Relaxed structures: P63/mmc Co(0001) on R-3m CaCN2(01-12)

11 cells of Co(0001) on 3 of CaCN2(01-12), with [5-4-10] along [20-2-1]; the film is strained by +2.6% and −0.5% in the plane and −1.2% along its normal. The learned potential PET-MAD placed the film on the substrate, for up to three pairs of terminations. DFT then relaxed up to 6 Å on each side of the interface, with the rest of the substrate held and the rest of the film rigid, and the same atoms of each slab alone.

The interface (C21Ca21Co66N42), relaxed in r2SCAN+rVV10:
150
Lattice="3.6669 5.3789 0 -7.3338 5.3789 0 0 0 44.8" pbc="T T F"
N -1.832 1.681 7.199
N -5.499 7.06 7.199
N -1.832 7.06 7.199
Ca -3.663 3.148 7.641
Ca 0.003 3.148 7.641
C -5.498 5.9 7.563
C -1.831 5.9 7.563
C 1.836 5.9 7.563
Ca -3.663 8.527 7.641
N -5.497 4.724 7.953
N -1.83 4.724 7.953
N 1.837 4.724 7.953
N -3.667 2.966 10.041
N 0 2.966 10.041
N -3.667 8.344 10.041
C 0 1.831 10.501
Ca -5.499 4.524 10.46
Ca -1.832 4.524 10.46
Ca 1.835 4.524 10.46
C -3.667 7.21 10.501
C 0 7.21 10.501
N 0.001 0.696 10.963
N -3.666 6.075 10.963
N 0.001 6.075 10.963
N -5.5 4.2 12.921
N -1.833 4.2 12.921
N 1.834 4.2 12.921
Ca 0 0.379 13.405
C -1.833 3.069 13.405
C 1.834 3.069 13.405
Ca -3.667 5.758 13.405
Ca 0 5.758 13.405
C -1.833 8.448 13.405
N -1.833 1.938 13.889
N -5.5 7.317 13.889
N -1.833 7.317 13.889
N 0 0.071 15.84
N -3.667 5.449 15.84
N 0 5.449 15.84
Ca -1.833 1.629 16.324
C -3.667 4.319 16.324
C 0 4.319 16.324
Ca -5.5 7.008 16.324
Ca -1.833 7.008 16.324
C -3.667 9.697 16.324
N -3.667 3.188 16.808
N 0 3.188 16.808
N -3.667 8.567 16.808
N -5.5 6.699 18.759
N -1.833 6.699 18.759
N 1.833 6.699 18.759
Ca -3.667 2.879 19.244
Ca 0 2.879 19.244
C -5.5 5.569 19.244
C -1.833 5.569 19.244
C 1.834 5.569 19.244
Ca -3.667 8.258 19.244
N -5.5 4.438 19.728
N -1.833 4.438 19.728
N 1.833 4.438 19.728
N 0 2.593 21.67
N -3.663 7.978 21.678
N -0.017 7.965 21.675
Ca -1.844 4.139 22.146
Ca -5.504 4.178 22.148
Ca 1.831 4.157 22.137
C -0.013 1.47 22.166
C -3.655 6.849 22.158
C -0.013 6.837 22.159
N -3.65 5.717 22.637
N -0.006 5.707 22.642
N -0.026 0.346 22.661
N -1.874 3.754 24.547
N 1.813 3.843 24.53
N -1.834 9.273 24.541
C 1.807 2.712 24.999
Ca -0.035 5.367 25.047
C -1.793 8.133 24.985
Ca -0.023 0.023 25.086
Ca -3.662 5.447 25.073
C -1.88 2.696 25.159
N -1.758 6.987 25.435
N -5.529 6.951 25.464
N -1.867 1.61 25.765
Co -5.698 6.666 27.556
Co -1.466 7.096 27.581
Co -0.764 2.268 27.71
Co 0.998 6.2 27.698
Co -3.091 3.265 27.834
Co 1.269 3.763 27.823
Co -5.391 4.216 27.822
Co -1.037 4.697 27.888
Co 3.337 5.164 27.938
Co -3.391 5.662 27.941
Co -3.741 8.144 27.851
Co 0.685 2.358 29.635
Co -0.004 7.249 29.639
Co -1.635 3.353 29.727
Co 0.392 4.844 29.732
Co -6.268 5.337 29.746
Co 2.339 6.324 29.705
Co -4.36 6.797 29.717
Co -2.291 8.228 29.684
Co -3.965 4.315 29.772
Co -1.954 5.838 29.752
Co -4.643 9.225 29.773
Co -0.699 2.271 31.748
Co -3.042 3.239 31.752
Co 1.277 3.733 31.752
Co -5.394 4.228 31.757
Co -1.052 4.711 31.753
Co 3.28 5.207 31.751
Co -3.381 5.693 31.754
Co 0.952 6.185 31.753
Co -5.715 6.681 31.769
Co -1.369 7.169 31.762
Co -3.7 8.135 31.753
Co 0.715 2.405 33.709
Co -1.619 3.383 33.709
Co -3.952 4.361 33.709
Co 0.381 4.85 33.709
Co -6.286 5.339 33.709
Co -1.952 5.828 33.709
Co 2.381 6.316 33.709
Co -4.286 6.806 33.709
Co 0.048 7.295 33.709
Co -2.286 8.273 33.709
Co -4.619 9.251 33.709
Co -0.73 2.242 35.687
Co -3.063 3.22 35.687
Co 1.27 3.709 35.687
Co -5.397 4.198 35.687
Co -1.063 4.687 35.687
Co 3.27 5.176 35.687
Co -3.397 5.665 35.687
Co 0.937 6.154 35.687
Co -5.73 6.643 35.687
Co -1.397 7.131 35.687
Co -3.73 8.11 35.687
Co 0.715 2.405 37.665
Co -1.619 3.383 37.665
Co -3.952 4.361 37.665
Co 0.381 4.85 37.665
Co -6.286 5.339 37.665
Co -1.952 5.828 37.665
Co 2.381 6.316 37.665
Co -4.286 6.806 37.665
Co 0.048 7.295 37.665
Co -2.286 8.273 37.665
Co -4.619 9.251 37.665

The strained slab of P63/mmc Co(0001) alone (Co66), relaxed in r2SCAN+rVV10:
66
Lattice="3.6669 5.3789 0 -7.3338 5.3789 0 0 0 23.04" pbc="T T F"
Co -0.731 2.267 6.597
Co -3.065 3.245 6.597
Co 1.269 3.734 6.597
Co -5.398 4.223 6.597
Co -1.064 4.712 6.597
Co 3.269 5.201 6.597
Co -3.398 5.69 6.597
Co 0.936 6.179 6.597
Co -5.731 6.668 6.597
Co -1.398 7.157 6.597
Co -3.731 8.135 6.597
Co 0.697 2.409 8.507
Co -1.636 3.387 8.507
Co -3.969 4.365 8.507
Co 0.364 4.854 8.507
Co -6.303 5.343 8.507
Co -1.969 5.832 8.507
Co 2.364 6.321 8.507
Co -4.303 6.81 8.507
Co 0.031 7.299 8.507
Co -2.303 8.277 8.507
Co -4.636 9.255 8.507
Co -0.724 2.277 10.554
Co -3.057 3.255 10.554
Co 1.276 3.744 10.554
Co -5.391 4.233 10.554
Co -1.057 4.722 10.554
Co 3.277 5.211 10.554
Co -3.39 5.7 10.554
Co 0.943 6.189 10.554
Co -5.724 6.678 10.554
Co -1.39 7.167 10.554
Co -3.724 8.145 10.554
Co -1.295 0.956 12.509
Co 0.705 2.423 12.509
Co -1.628 3.401 12.509
Co -3.962 4.379 12.509
Co 0.372 4.868 12.509
Co -6.295 5.357 12.509
Co -1.961 5.846 12.509
Co -4.295 6.824 12.509
Co 0.039 7.313 12.509
Co -2.295 8.291 12.509
Co -4.628 9.269 12.509
Co -0.739 2.26 14.487
Co -3.073 3.238 14.487
Co 1.261 3.727 14.487
Co -5.406 4.216 14.487
Co -1.072 4.705 14.487
Co 3.261 5.194 14.487
Co -3.406 5.683 14.487
Co 0.928 6.172 14.487
Co -5.739 6.661 14.487
Co -1.406 7.15 14.487
Co -3.739 8.128 14.487
Co -1.295 0.956 16.465
Co 0.705 2.423 16.465
Co -1.628 3.401 16.465
Co -3.962 4.379 16.465
Co 0.372 4.868 16.465
Co -6.295 5.357 16.465
Co -1.961 5.846 16.465
Co -4.295 6.824 16.465
Co 0.039 7.313 16.465
Co -2.295 8.291 16.465
Co -4.628 9.269 16.465
